Relaxed surfaces of Mg2Cu (Fddd)

Miller indices refer to the conventional cell with roughly a = 5.2 Å, b = 9.0 Å, c = 18.1 Å. A slab's termination, or an adsorbate's site, needn't be the most stable one. Unless it was free, the lattice is the bulk crystal's, which may come from another functional.

A (001) slab (4 Cu and 8 Mg atoms), relaxed in r2SCAN with the first 6 atoms held:
12
Lattice="5.185 0 0 -2.5564 4.511 0 0 0 21.8966" pbc="T T F"
Mg -0.625 2.61 6.002
Mg 1.976 4.156 6.002
Mg 1.953 1.128 7.178
Cu -1.917 3.383 8.212
Cu 0.675 3.383 8.158
Mg -0.639 1.128 8.937
Mg 1.958 2.629 10.434
Mg -0.608 4.138 10.434
Mg -0.639 1.128 11.995
Cu 1.953 1.128 12.675
Cu 0.675 3.383 12.704
Mg -1.917 3.383 13.446

A (001) slab with H added as an adsorbate (12 Cu, 1 H and 24 Mg atoms), relaxed in r2SCAN with the first 18 atoms held:
37
Lattice="-7.7414 4.511 0 -0.0722 -9.022 0 0 0 21.8966" pbc="T T F"
Mg -0.698 -6.412 6.002
Mg -3.281 -4.866 6.002
Mg -3.254 -1.901 6.002
Mg -5.838 -0.355 6.002
Mg -0.653 -0.355 6.002
Mg -5.81 2.61 6.002
Mg -5.86 -3.383 7.178
Mg -0.675 -3.383 7.178
Mg -3.232 1.128 7.178
Cu -4.582 -5.639 8.158
Cu -1.99 -5.639 8.212
Cu -7.138 -1.128 8.158
Cu -4.546 -1.128 8.212
Cu -1.953 -1.128 8.158
Cu -7.102 3.383 8.212
Mg -0.711 -7.894 8.937
Mg -3.268 -3.383 8.937
Mg -5.824 1.128 8.937
Mg -5.858 -4.865 10.425
Mg -0.681 -4.845 10.422
Mg -5.85 -1.864 10.438
Mg -3.24 -0.355 10.425
Mg -3.288 -6.389 10.455
Mg -0.678 -1.837 10.465
Mg -0.693 -7.861 11.983
Mg -3.27 -3.356 11.98
Mg -5.829 1.151 11.976
Cu -4.571 -5.621 12.696
Cu -5.853 -3.371 12.67
Cu -0.681 -3.339 12.678
Cu -7.146 -1.088 12.689
Cu -3.239 1.164 12.74
Cu -1.953 -1.111 12.78
Mg -1.981 -5.582 13.426
Mg -4.595 -1.135 13.435
Mg -7.075 3.405 13.433
H -2.84 -0.092 13.788

A (001) slab with H added as an adsorbate (12 Cu, 1 H and 24 Mg atoms), relaxed in r2SCAN with the first 18 atoms held:
37
Lattice="-7.7414 4.511 0 -0.0722 -9.022 0 0 0 21.8966" pbc="T T F"
Mg -1.99 -5.639 5.931
Mg -4.546 -1.128 5.931
Mg -7.102 3.383 5.931
Cu -4.582 -5.639 6.672
Cu -5.86 -3.383 6.702
Cu -0.675 -3.383 6.702
Cu -7.138 -1.128 6.672
Cu -1.953 -1.128 6.672
Cu -3.232 1.128 6.702
Mg -0.711 -7.894 7.388
Mg -3.268 -3.383 7.388
Mg -5.824 1.128 7.388
Mg -3.298 -6.387 8.937
Mg -5.866 -4.89 8.937
Mg -0.681 -4.89 8.937
Mg -5.854 -1.876 8.937
Mg -0.669 -1.876 8.937
Mg -3.238 -0.379 8.937
Mg -0.711 -7.894 10.446
Mg -3.213 -3.381 10.44
Mg -5.879 1.126 10.44
Cu -4.546 -1.128 11.14
Cu -1.978 -5.664 11.208
Cu -4.582 -5.639 11.168
Cu -7.153 -1.152 11.227
Cu -1.939 -1.103 11.227
Cu -7.114 3.409 11.208
Mg -5.826 -3.379 12.062
Mg -3.266 1.124 12.062
Mg -0.675 -3.383 12.237
Mg -3.305 -4.848 13.34
Mg -3.274 -1.915 13.336
Mg -5.818 -0.34 13.336
Mg -5.787 2.592 13.34
Mg -0.692 -6.429 13.401
Mg -0.659 -0.337 13.401
H -0.711 -7.894 14.547

A (001) slab with H added as an adsorbate (12 Cu, 1 H and 24 Mg atoms), relaxed in r2SCAN with the first 18 atoms held:
37
Lattice="-7.7414 4.511 0 -0.0722 -9.022 0 0 0 21.8966" pbc="T T F"
Mg -0.698 -6.412 6.002
Mg -3.281 -4.866 6.002
Mg -3.254 -1.901 6.002
Mg -5.838 -0.355 6.002
Mg -0.653 -0.355 6.002
Mg -5.81 2.61 6.002
Mg -5.86 -3.383 7.178
Mg -0.675 -3.383 7.178
Mg -3.232 1.128 7.178
Cu -4.582 -5.639 8.158
Cu -1.99 -5.639 8.212
Cu -7.138 -1.128 8.158
Cu -4.546 -1.128 8.212
Cu -1.953 -1.128 8.158
Cu -7.102 3.383 8.212
Mg -0.711 -7.894 8.937
Mg -3.268 -3.383 8.937
Mg -5.824 1.128 8.937
Mg -3.304 -6.402 10.431
Mg -5.871 -4.883 10.409
Mg -0.687 -4.909 10.44
Mg -5.85 -1.891 10.418
Mg -0.659 -1.899 10.426
Mg -3.228 -0.371 10.458
Mg -0.693 -7.898 12.029
Mg -3.243 -3.405 11.98
Mg -5.749 1.124 11.991
Cu -4.582 -5.601 12.658
Cu -5.846 -3.391 12.652
Cu -0.626 -3.412 12.67
Cu -1.924 -1.203 12.679
Cu -7.096 -1.108 12.668
Cu -3.169 1.128 12.738
Mg -1.98 -5.602 13.439
Mg -4.525 -1.162 13.419
Mg -7.056 3.338 13.422
H -1.974 -7.556 13.681

A (001) slab with H added as an adsorbate (12 Cu, 1 H and 24 Mg atoms), relaxed in r2SCAN with the first 18 atoms held:
37
Lattice="-7.7414 4.511 0 -0.0722 -9.022 0 0 0 21.8966" pbc="T T F"
Mg -0.698 -6.412 6.002
Mg -3.281 -4.866 6.002
Mg -3.254 -1.901 6.002
Mg -5.838 -0.355 6.002
Mg -0.653 -0.355 6.002
Mg -5.81 2.61 6.002
Mg -5.86 -3.383 7.178
Mg -0.675 -3.383 7.178
Mg -3.232 1.128 7.178
Cu -4.582 -5.639 8.158
Cu -1.99 -5.639 8.212
Cu -7.138 -1.128 8.158
Cu -4.546 -1.128 8.212
Cu -1.953 -1.128 8.158
Cu -7.102 3.383 8.212
Mg -0.711 -7.894 8.937
Mg -3.268 -3.383 8.937
Mg -5.824 1.128 8.937
Mg -3.291 -6.413 10.423
Mg -5.861 -4.87 10.444
Mg -0.688 -4.864 10.423
Mg -5.86 -1.896 10.444
Mg -0.664 -1.87 10.444
Mg -3.243 -0.386 10.444
Mg -0.726 -7.89 11.96
Mg -3.253 -3.387 11.96
Mg -5.824 1.128 12.032
Cu -4.553 -5.674 12.659
Cu -5.86 -3.383 12.712
Cu -0.677 -3.354 12.695
Cu -7.167 -1.092 12.659
Cu -1.953 -1.128 12.715
Cu -3.229 1.099 12.695
Mg -1.99 -5.639 13.42
Mg -4.572 -1.194 13.463
Mg -7.077 3.449 13.463
H -5.86 -3.383 14.256

A (001) slab with N added as an adsorbate (12 Cu, 24 Mg and 1 N atoms), relaxed in r2SCAN with the first 18 atoms held:
37
Lattice="-7.7414 4.511 0 -0.0722 -9.022 0 0 0 21.8966" pbc="T T F"
Mg -1.99 -5.639 5.931
Mg -4.546 -1.128 5.931
Mg -7.102 3.383 5.931
Cu -4.582 -5.639 6.672
Cu -5.86 -3.383 6.702
Cu -0.675 -3.383 6.702
Cu -7.138 -1.128 6.672
Cu -1.953 -1.128 6.672
Cu -3.232 1.128 6.702
Mg -0.711 -7.894 7.388
Mg -3.268 -3.383 7.388
Mg -5.824 1.128 7.388
Mg -3.298 -6.387 8.937
Mg -5.866 -4.89 8.937
Mg -0.681 -4.89 8.937
Mg -5.854 -1.876 8.937
Mg -0.669 -1.876 8.937
Mg -3.238 -0.379 8.937
Mg -0.683 -7.846 10.333
Mg -5.876 1.195 10.433
Mg -3.232 -3.459 10.454
Cu -4.645 -5.591 11.208
Cu -7.08 -1.083 11.195
Cu -4.509 -1.146 11.163
Cu -1.972 -1.144 11.171
Cu -7.215 3.498 11.2
Cu -1.896 -5.713 11.263
Mg -3.349 1.138 11.991
Mg -5.849 -3.35 12.138
Mg -0.651 -3.336 12.138
N -2.031 -6.996 13.159
Mg -0.953 0.195 13.213
Mg -3.213 -2.178 13.296
Mg -5.653 -0.209 13.323
Mg -6.051 2.795 13.368
Mg -3.235 -5.344 13.479
Mg -0.374 -6.03 13.576

A (001) slab with N added as an adsorbate (12 Cu, 24 Mg and 1 N atoms), relaxed in r2SCAN with the first 18 atoms held:
37
Lattice="-7.7414 4.511 0 -0.0722 -9.022 0 0 0 21.8966" pbc="T T F"
Mg -1.99 -5.639 5.931
Mg -4.546 -1.128 5.931
Mg -7.102 3.383 5.931
Cu -4.582 -5.639 6.672
Cu -5.86 -3.383 6.702
Cu -0.675 -3.383 6.702
Cu -7.138 -1.128 6.672
Cu -1.953 -1.128 6.672
Cu -3.232 1.128 6.702
Mg -0.711 -7.894 7.388
Mg -3.268 -3.383 7.388
Mg -5.824 1.128 7.388
Mg -3.298 -6.387 8.937
Mg -5.866 -4.89 8.937
Mg -0.681 -4.89 8.937
Mg -5.854 -1.876 8.937
Mg -0.669 -1.876 8.937
Mg -3.238 -0.379 8.937
Mg -0.711 -7.894 10.498
Mg -3.387 -3.381 10.459
Mg -5.705 1.125 10.459
Cu -4.582 -5.639 11.216
Cu -2.025 -5.508 11.154
Cu -1.994 -1.256 11.177
Cu -4.546 -1.128 11.2
Cu -7.098 -1 11.177
Cu -7.067 3.253 11.154
Mg -0.675 -3.383 12.173
Mg -6.146 -3.389 12.315
Mg -2.946 1.134 12.315
N -0.711 -7.894 12.577
Mg -3.382 -4.796 13.391
Mg -3.349 -1.949 13.401
Mg -5.743 -0.307 13.401
Mg -5.71 2.54 13.391
Mg -0.703 -6.121 13.459
Mg -0.648 -0.646 13.459

A (001) slab (12 Cu and 24 Mg atoms), relaxed in r2SCAN with the first 18 atoms held:
36
Lattice="-7.7414 4.511 0 -0.0722 -9.022 0 0 0 21.8966" pbc="T T F"
Mg -1.99 -5.639 5.931
Mg -4.546 -1.128 5.931
Mg -7.102 3.383 5.931
Cu -4.582 -5.639 6.672
Cu -5.86 -3.383 6.702
Cu -0.675 -3.383 6.702
Cu -7.138 -1.128 6.672
Cu -1.953 -1.128 6.672
Cu -3.232 1.128 6.702
Mg -0.711 -7.894 7.388
Mg -3.268 -3.383 7.388
Mg -5.824 1.128 7.388
Mg -3.298 -6.387 8.937
Mg -5.866 -4.89 8.937
Mg -0.681 -4.89 8.937
Mg -5.854 -1.876 8.937
Mg -0.669 -1.876 8.937
Mg -3.238 -0.379 8.937
Mg -0.711 -7.892 10.453
Mg -3.269 -3.38 10.451
Mg -5.823 1.128 10.452
Cu -4.581 -5.637 11.204
Cu -1.991 -5.635 11.179
Cu -7.138 -1.125 11.203
Cu -4.546 -1.124 11.183
Cu -1.953 -1.124 11.206
Cu -7.101 3.384 11.182
Mg -5.86 -3.38 12.202
Mg -0.675 -3.381 12.201
Mg -3.229 1.133 12.204
Mg -0.701 -6.414 13.375
Mg -3.283 -4.857 13.378
Mg -3.252 -1.894 13.382
Mg -5.844 -0.354 13.382
Mg -0.65 -0.357 13.384
Mg -5.803 2.611 13.381

A (101) slab with H added as an adsorbate (16 Cu, 1 H and 32 Mg atoms), relaxed in r2SCAN with the first 24 atoms held:
49
Lattice="8.9599 0 0 0 9.4669 0 0 0 23.1175" pbc="T T F"
Cu 3.482 1.021 6.159
Mg 7.728 1.714 6.204
Cu 5.478 5.754 6.159
Mg 1.232 6.448 6.204
Mg 1.829 3.137 6.404
Mg 4.92 3.186 6.435
Mg 4.04 7.92 6.435
Mg 7.131 7.87 6.404
Mg 7.825 4.664 6.887
Mg 1.135 9.397 6.887
Cu 5.63 0.552 7.186
Cu 3.33 5.285 7.186
Cu 7.865 0.156 8.391
Cu 1.095 4.889 8.391
Mg 3.358 0.905 8.713
Mg 5.602 5.639 8.713
Mg 0.375 2.376 9.001
Mg 8.584 7.109 9.001
Mg 6.328 2.385 9.053
Mg 2.632 7.118 9.053
Mg 3.352 3.835 9.474
Mg 5.608 8.568 9.474
Cu 7.854 4.583 9.652
Cu 1.106 9.317 9.652
Cu 5.58 4.162 10.945
Cu 3.381 8.898 10.977
Mg 1.13 4.911 11.118
Mg 7.834 0.193 11.153
Mg 7.102 6.346 11.536
Mg 1.852 1.611 11.57
Mg 4.866 1.64 11.61
Mg 4.111 6.374 11.596
Mg 7.832 3.119 11.902
Mg 1.126 7.831 11.883
Cu 3.372 3.854 12.199
Cu 5.585 8.586 12.231
Cu 1.149 3.445 13.402
Cu 7.813 8.133 13.393
Mg 5.622 4.106 13.68
Mg 3.325 8.812 13.733
Mg 8.505 5.489 14.138
Mg 0.449 0.781 14.196
Mg 6.291 0.819 14.22
Mg 2.651 5.577 14.2
Mg 3.242 2.321 14.403
Mg 5.711 7.037 14.425
Cu 0.987 7.668 14.42
Cu 7.979 2.915 14.487
H 7.791 1.541 15.304

A (101) slab with H added as an adsorbate (16 Cu, 1 H and 32 Mg atoms), relaxed in r2SCAN with the first 24 atoms held:
49
Lattice="8.9599 0 0 0 9.4669 0 0 0 23.1175" pbc="T T F"
Cu 3.482 1.021 6.159
Mg 7.728 1.714 6.204
Cu 5.478 5.754 6.159
Mg 1.232 6.448 6.204
Mg 1.829 3.137 6.404
Mg 4.92 3.186 6.435
Mg 4.04 7.92 6.435
Mg 7.131 7.87 6.404
Mg 7.825 4.664 6.887
Mg 1.135 9.397 6.887
Cu 5.63 0.552 7.186
Cu 3.33 5.285 7.186
Cu 7.865 0.156 8.391
Cu 1.095 4.889 8.391
Mg 3.358 0.905 8.713
Mg 5.602 5.639 8.713
Mg 0.375 2.376 9.001
Mg 8.584 7.109 9.001
Mg 6.328 2.385 9.053
Mg 2.632 7.118 9.053
Mg 3.352 3.835 9.474
Mg 5.608 8.568 9.474
Cu 7.854 4.583 9.652
Cu 1.106 9.317 9.652
Cu 3.376 8.893 10.946
Cu 5.597 4.16 10.997
Mg 1.142 4.908 11.125
Mg 7.829 0.174 11.153
Mg 1.866 1.62 11.547
Mg 4.101 6.368 11.548
Mg 4.87 1.612 11.603
Mg 7.119 6.356 11.573
Mg 7.86 3.108 11.895
Mg 1.128 7.839 11.889
Cu 3.402 3.839 12.201
Cu 5.587 8.551 12.244
Cu 1.204 3.456 13.425
Cu 7.857 8.161 13.451
Mg 3.361 8.817 13.688
Mg 5.62 4.084 13.774
Mg 0.462 0.798 14.138
Mg 8.622 5.546 14.114
Mg 6.332 0.85 14.222
Mg 2.784 5.572 14.251
Mg 3.263 2.26 14.389
Cu 7.997 2.977 14.423
Mg 5.775 7.058 14.436
Cu 1.085 7.695 14.44
H 4.778 5.515 14.932

A (101) slab with H added as an adsorbate (16 Cu, 1 H and 32 Mg atoms), relaxed in r2SCAN with the first 24 atoms held:
49
Lattice="8.9599 0 0 0 9.4669 0 0 0 23.1175" pbc="T T F"
Cu 3.482 1.021 6.159
Mg 7.728 1.714 6.204
Cu 5.478 5.754 6.159
Mg 1.232 6.448 6.204
Mg 1.829 3.137 6.404
Mg 4.92 3.186 6.435
Mg 4.04 7.92 6.435
Mg 7.131 7.87 6.404
Mg 7.825 4.664 6.887
Mg 1.135 9.397 6.887
Cu 5.63 0.552 7.186
Cu 3.33 5.285 7.186
Cu 7.865 0.156 8.391
Cu 1.095 4.889 8.391
Mg 3.358 0.905 8.713
Mg 5.602 5.639 8.713
Mg 0.375 2.376 9.001
Mg 8.584 7.109 9.001
Mg 6.328 2.385 9.053
Mg 2.632 7.118 9.053
Mg 3.352 3.835 9.474
Mg 5.608 8.568 9.474
Cu 7.854 4.583 9.652
Cu 1.106 9.317 9.652
Cu 5.593 4.172 10.976
Cu 3.364 8.903 10.96
Mg 7.822 0.175 11.124
Mg 1.112 4.926 11.134
Mg 1.843 1.633 11.566
Mg 4.842 1.661 11.596
Mg 4.11 6.387 11.605
Mg 7.11 6.373 11.563
Mg 7.834 3.087 11.906
Mg 1.109 7.862 11.909
Cu 3.353 3.88 12.226
Cu 5.558 8.625 12.198
Cu 1.11 3.496 13.417
Cu 7.782 8.208 13.431
Mg 5.575 4.125 13.703
Mg 3.298 8.885 13.704
Mg 0.348 0.922 14.152
Mg 6.285 0.906 14.194
Mg 8.513 5.618 14.194
Mg 2.617 5.67 14.192
Mg 3.202 2.349 14.419
Mg 5.659 7.149 14.408
Cu 7.878 3.119 14.511
Cu 0.963 7.804 14.457
H 7.059 4.439 15.037

A (101) slab with N added as an adsorbate (16 Cu, 32 Mg and 1 N atoms), relaxed in r2SCAN with the first 24 atoms held:
49
Lattice="8.9599 0 0 0 9.4669 0 0 0 23.1175" pbc="T T F"
Cu 3.482 1.021 6.159
Mg 7.728 1.714 6.204
Cu 5.478 5.754 6.159
Mg 1.232 6.448 6.204
Mg 1.829 3.137 6.404
Mg 4.92 3.186 6.435
Mg 4.04 7.92 6.435
Mg 7.131 7.87 6.404
Mg 7.825 4.664 6.887
Mg 1.135 9.397 6.887
Cu 5.63 0.552 7.186
Cu 3.33 5.285 7.186
Cu 7.865 0.156 8.391
Cu 1.095 4.889 8.391
Mg 3.358 0.905 8.713
Mg 5.602 5.639 8.713
Mg 0.375 2.376 9.001
Mg 8.584 7.109 9.001
Mg 6.328 2.385 9.053
Mg 2.632 7.118 9.053
Mg 3.352 3.835 9.474
Mg 5.608 8.568 9.474
Cu 7.854 4.583 9.652
Cu 1.106 9.317 9.652
Cu 5.55 4.175 10.954
Cu 3.386 8.857 11.012
Mg 7.843 0.231 11.098
Mg 1.117 4.888 11.133
Mg 1.822 1.568 11.525
Mg 4.856 1.628 11.531
Mg 7.099 6.407 11.498
Mg 4.09 6.316 11.828
Mg 7.763 3.142 11.921
Mg 1.121 7.862 11.9
Cu 3.319 3.706 12.167
Cu 5.6 8.647 12.177
Cu 7.816 8.276 13.315
Cu 1.146 3.36 13.419
Mg 5.411 4.393 13.731
Mg 3.448 8.28 13.875
Mg 8.567 5.531 13.994
N 4.341 6.273 13.972
Mg 0.386 0.847 14.142
Mg 6.286 0.898 14.177
Mg 3.27 2.026 14.283
Mg 2.545 5.45 14.308
Cu 7.85 3.055 14.434
Cu 0.881 7.731 14.462
Mg 6.019 7.145 14.561

A (101) slab with N added as an adsorbate (16 Cu, 32 Mg and 1 N atoms), relaxed in r2SCAN with the first 24 atoms held:
49
Lattice="8.9599 0 0 0 9.4669 0 0 0 23.1175" pbc="T T F"
Cu 3.482 1.021 6.159
Mg 7.728 1.714 6.204
Cu 5.478 5.754 6.159
Mg 1.232 6.448 6.204
Mg 1.829 3.137 6.404
Mg 4.92 3.186 6.435
Mg 4.04 7.92 6.435
Mg 7.131 7.87 6.404
Mg 7.825 4.664 6.887
Mg 1.135 9.397 6.887
Cu 5.63 0.552 7.186
Cu 3.33 5.285 7.186
Cu 7.865 0.156 8.391
Cu 1.095 4.889 8.391
Mg 3.358 0.905 8.713
Mg 5.602 5.639 8.713
Mg 0.375 2.376 9.001
Mg 8.584 7.109 9.001
Mg 6.328 2.385 9.053
Mg 2.632 7.118 9.053
Mg 3.352 3.835 9.474
Mg 5.608 8.568 9.474
Cu 7.854 4.583 9.652
Cu 1.106 9.317 9.652
Cu 5.589 4.146 10.894
Cu 3.398 8.919 10.961
Mg 7.854 0.163 11.072
Mg 1.12 4.96 11.082
Mg 4.205 6.426 11.526
Mg 1.83 1.639 11.61
Mg 4.833 1.657 11.586
Mg 7.845 3.021 11.848
Mg 7.229 6.156 11.949
Mg 1.174 7.89 11.945
Cu 3.342 3.935 12.177
Cu 5.695 8.612 12.241
Cu 1.164 3.69 13.417
Cu 7.908 8.529 13.465
Mg 5.438 4.177 13.62
Mg 3.51 8.925 13.702
N 6.987 5.375 14.048
Mg 2.719 5.861 14.104
Mg 6.276 1.092 14.188
Mg 0.297 1.283 14.279
Cu 7.835 3.584 14.327
Mg 3.194 2.391 14.41
Mg 5.907 7.05 14.422
Mg 8.829 6.004 14.46
Cu 1.13 8.221 14.478

A (101) slab (16 Cu and 32 Mg atoms), relaxed in r2SCAN with the first 24 atoms held:
48
Lattice="8.9599 0 0 0 9.4669 0 0 0 23.1175" pbc="T T F"
Cu 3.482 1.021 6.159
Mg 7.728 1.714 6.204
Cu 5.478 5.754 6.159
Mg 1.232 6.448 6.204
Mg 1.829 3.137 6.404
Mg 4.92 3.186 6.435
Mg 4.04 7.92 6.435
Mg 7.131 7.87 6.404
Mg 7.825 4.664 6.887
Mg 1.135 9.397 6.887
Cu 5.63 0.552 7.186
Cu 3.33 5.285 7.186
Cu 7.865 0.156 8.391
Cu 1.095 4.889 8.391
Mg 3.358 0.905 8.713
Mg 5.602 5.639 8.713
Mg 0.375 2.376 9.001
Mg 8.584 7.109 9.001
Mg 6.328 2.385 9.053
Mg 2.632 7.118 9.053
Mg 3.352 3.835 9.474
Mg 5.608 8.568 9.474
Cu 7.854 4.583 9.652
Cu 1.106 9.317 9.652
Cu 5.586 4.156 10.965
Cu 3.372 8.888 10.969
Mg 7.829 0.178 11.137
Mg 1.131 4.911 11.138
Mg 1.854 1.622 11.558
Mg 4.86 1.628 11.604
Mg 4.101 6.362 11.606
Mg 7.105 6.355 11.559
Mg 7.838 3.106 11.896
Mg 1.121 7.839 11.898
Cu 3.384 3.843 12.219
Cu 5.575 8.577 12.221
Cu 1.151 3.452 13.428
Cu 7.808 8.185 13.427
Mg 5.617 4.076 13.723
Mg 3.342 8.796 13.731
Mg 0.437 0.813 14.161
Mg 6.303 0.858 14.216
Mg 8.524 5.547 14.158
Mg 2.657 5.595 14.216
Mg 3.25 2.291 14.41
Cu 7.958 2.979 14.444
Mg 5.716 7.029 14.42
Cu 1 7.712 14.449

A (013) slab (16 Cu and 32 Mg atoms), relaxed in r2SCAN:
48
Lattice="5.221 0 0 0 16.2307 0 0 0 23.1561" pbc="T T F"
Cu 4.465 7.803 7.394
Cu 0.756 15.918 7.394
Mg 3.289 3.667 7.466
Mg 1.932 11.782 7.466
Mg 3.352 0.29 7.585
Mg 1.869 8.405 7.585
Mg 0.627 5.57 7.73
Mg 4.594 13.685 7.73
Mg 0.673 2.256 8.163
Mg 4.548 10.372 8.163
Cu 3.163 6.085 8.438
Cu 2.058 14.2 8.438
Cu 1.894 4.154 9.684
Cu 3.327 12.269 9.684
Mg 4.535 7.947 9.958
Mg 0.686 16.062 9.958
Mg 3.265 1.864 10.278
Mg 4.523 4.627 10.286
Mg 1.956 9.979 10.278
Mg 0.698 12.743 10.286
Mg 1.924 6.677 10.735
Mg 3.297 14.792 10.735
Cu 0.646 2.336 10.941
Cu 4.575 10.452 10.941
Cu 4.575 0.448 12.215
Cu 0.646 8.564 12.215
Mg 1.924 4.223 12.421
Mg 3.297 12.338 12.421
Mg 1.956 0.921 12.878
Mg 4.523 6.272 12.87
Mg 3.265 9.036 12.878
Mg 0.698 14.388 12.87
Mg 4.535 2.953 13.198
Mg 0.686 11.068 13.198
Cu 1.894 6.746 13.472
Cu 3.327 14.861 13.472
Cu 3.163 4.815 14.718
Cu 2.058 12.931 14.718
Mg 4.548 0.528 14.993
Mg 0.673 8.643 14.993
Mg 0.627 5.33 15.426
Mg 4.594 13.445 15.426
Mg 1.869 2.495 15.571
Mg 3.352 10.61 15.571
Mg 3.289 7.233 15.69
Mg 1.932 15.348 15.69
Cu 4.465 3.097 15.762
Cu 0.756 11.212 15.762

A (013) slab with H added as an adsorbate (32 Cu, 1 H and 64 Mg atoms), relaxed in r2SCAN with the first 48 atoms held:
97
Lattice="10.442 0 0 0 16.2307 0 0 0 23.1561" pbc="T T F"
Cu 4.465 7.803 6.144
Cu 9.686 7.803 6.144
Cu 0.756 15.918 6.144
Cu 5.977 15.918 6.144
Mg 3.289 3.667 6.216
Mg 8.51 3.667 6.216
Mg 1.932 11.782 6.216
Mg 7.153 11.782 6.216
Mg 3.352 0.29 6.335
Mg 8.573 0.29 6.335
Mg 1.869 8.405 6.335
Mg 7.09 8.405 6.335
Mg 0.627 5.57 6.48
Mg 5.848 5.57 6.48
Mg 4.594 13.685 6.48
Mg 9.815 13.685 6.48
Mg 0.673 2.256 6.913
Mg 5.894 2.256 6.913
Mg 4.548 10.372 6.913
Mg 9.769 10.372 6.913
Cu 3.163 6.085 7.188
Cu 8.384 6.085 7.188
Cu 2.058 14.2 7.188
Cu 7.279 14.2 7.188
Cu 1.894 4.154 8.434
Cu 7.115 4.154 8.434
Cu 3.327 12.269 8.434
Cu 8.548 12.269 8.434
Mg 4.535 7.947 8.708
Mg 9.756 7.947 8.708
Mg 0.686 16.062 8.708
Mg 5.907 16.062 8.708
Mg 3.265 1.864 9.028
Mg 8.486 1.864 9.028
Mg 4.523 4.627 9.036
Mg 9.744 4.627 9.036
Mg 1.956 9.979 9.028
Mg 7.177 9.979 9.028
Mg 0.698 12.743 9.036
Mg 5.919 12.743 9.036
Mg 1.924 6.677 9.485
Mg 7.145 6.677 9.485
Mg 3.297 14.792 9.485
Mg 8.518 14.792 9.485
Cu 0.646 2.336 9.691
Cu 5.867 2.336 9.691
Cu 4.575 10.452 9.691
Cu 9.796 10.452 9.691
Cu 9.786 0.449 10.953
Cu 4.561 0.452 10.968
Cu 0.66 8.563 10.975
Cu 5.883 8.574 10.958
Mg 1.913 4.211 11.192
Mg 7.144 4.22 11.161
Mg 3.308 12.341 11.182
Mg 8.528 12.342 11.175
Mg 1.945 0.939 11.646
Mg 7.166 0.912 11.614
Mg 4.56 6.289 11.602
Mg 9.775 6.27 11.632
Mg 3.274 9.037 11.629
Mg 8.5 9.038 11.626
Mg 0.696 14.395 11.625
Mg 5.915 14.386 11.62
Mg 4.548 2.953 11.938
Mg 5.917 11.076 11.942
Mg 9.743 2.944 11.966
Mg 0.692 11.071 11.955
Cu 1.927 6.735 12.244
Cu 7.144 6.748 12.212
Cu 3.323 14.874 12.223
Cu 8.548 14.873 12.223
Cu 3.231 4.838 13.417
Cu 8.409 4.826 13.427
Cu 2.058 12.946 13.46
Cu 7.285 12.937 13.455
Mg 9.766 0.544 13.749
Mg 5.925 8.646 13.737
Mg 4.561 0.528 13.751
Mg 0.699 8.643 13.764
Mg 5.886 5.347 14.16
Mg 0.661 5.37 14.214
Mg 4.595 13.46 14.17
Mg 9.818 13.46 14.173
Mg 1.93 2.504 14.34
Mg 7.181 2.52 14.29
Mg 3.361 10.624 14.306
Mg 8.585 10.619 14.312
Mg 3.34 7.242 14.441
Mg 8.534 7.237 14.431
Mg 7.158 15.35 14.44
Mg 1.929 15.366 14.441
Cu 4.527 3.108 14.487
Cu 0.768 11.226 14.52
Cu 5.987 11.22 14.506
Cu 9.765 3.167 14.583
H 0.654 3.684 15.35

A (013) slab with H added as an adsorbate (32 Cu, 1 H and 64 Mg atoms), relaxed in r2SCAN with the first 48 atoms held:
97
Lattice="10.442 0 0 0 16.2307 0 0 0 23.1561" pbc="T T F"
Cu 4.465 7.803 6.144
Cu 9.686 7.803 6.144
Cu 0.756 15.918 6.144
Cu 5.977 15.918 6.144
Mg 3.289 3.667 6.216
Mg 8.51 3.667 6.216
Mg 1.932 11.782 6.216
Mg 7.153 11.782 6.216
Mg 3.352 0.29 6.335
Mg 8.573 0.29 6.335
Mg 1.869 8.405 6.335
Mg 7.09 8.405 6.335
Mg 0.627 5.57 6.48
Mg 5.848 5.57 6.48
Mg 4.594 13.685 6.48
Mg 9.815 13.685 6.48
Mg 0.673 2.256 6.913
Mg 5.894 2.256 6.913
Mg 4.548 10.372 6.913
Mg 9.769 10.372 6.913
Cu 3.163 6.085 7.188
Cu 8.384 6.085 7.188
Cu 2.058 14.2 7.188
Cu 7.279 14.2 7.188
Cu 1.894 4.154 8.434
Cu 7.115 4.154 8.434
Cu 3.327 12.269 8.434
Cu 8.548 12.269 8.434
Mg 4.535 7.947 8.708
Mg 9.756 7.947 8.708
Mg 0.686 16.062 8.708
Mg 5.907 16.062 8.708
Mg 3.265 1.864 9.028
Mg 8.486 1.864 9.028
Mg 4.523 4.627 9.036
Mg 9.744 4.627 9.036
Mg 1.956 9.979 9.028
Mg 7.177 9.979 9.028
Mg 0.698 12.743 9.036
Mg 5.919 12.743 9.036
Mg 1.924 6.677 9.485
Mg 7.145 6.677 9.485
Mg 3.297 14.792 9.485
Mg 8.518 14.792 9.485
Cu 0.646 2.336 9.691
Cu 5.867 2.336 9.691
Cu 4.575 10.452 9.691
Cu 9.796 10.452 9.691
Cu 9.789 0.448 10.959
Cu 4.568 0.46 10.968
Cu 0.653 8.553 10.995
Cu 5.884 8.57 10.969
Mg 1.916 4.221 11.18
Mg 7.124 4.21 11.156
Mg 3.303 12.338 11.185
Mg 8.532 12.34 11.182
Mg 1.948 0.935 11.633
Mg 7.173 0.928 11.626
Mg 9.755 6.247 11.576
Mg 4.555 6.272 11.624
Mg 3.278 9.039 11.621
Mg 8.501 9.034 11.634
Mg 0.69 14.391 11.622
Mg 5.906 14.392 11.625
Mg 9.733 2.944 11.929
Mg 5.914 11.082 11.942
Mg 4.522 2.962 11.955
Mg 0.693 11.063 11.954
Cu 7.151 6.744 12.233
Cu 1.916 6.751 12.218
Cu 3.313 14.876 12.222
Cu 8.539 14.873 12.221
Cu 8.365 4.802 13.408
Cu 3.143 4.846 13.479
Cu 2.049 12.944 13.456
Cu 7.272 12.951 13.456
Mg 5.949 8.663 13.746
Mg 4.535 0.526 13.752
Mg 9.752 0.536 13.752
Mg 0.682 8.625 13.806
Mg 5.863 5.33 14.175
Mg 0.605 5.402 14.191
Mg 4.581 13.463 14.166
Mg 9.812 13.477 14.176
Mg 1.854 2.531 14.308
Mg 7.087 2.503 14.301
Mg 3.34 10.623 14.307
Mg 8.561 10.665 14.286
Mg 3.382 7.265 14.397
Mg 1.915 15.357 14.44
Mg 7.139 15.357 14.439
Cu 4.452 3.113 14.513
Cu 9.68 3.136 14.489
Mg 8.517 7.209 14.45
Cu 0.748 11.226 14.506
Cu 5.966 11.238 14.508
H 10.352 7.197 14.986
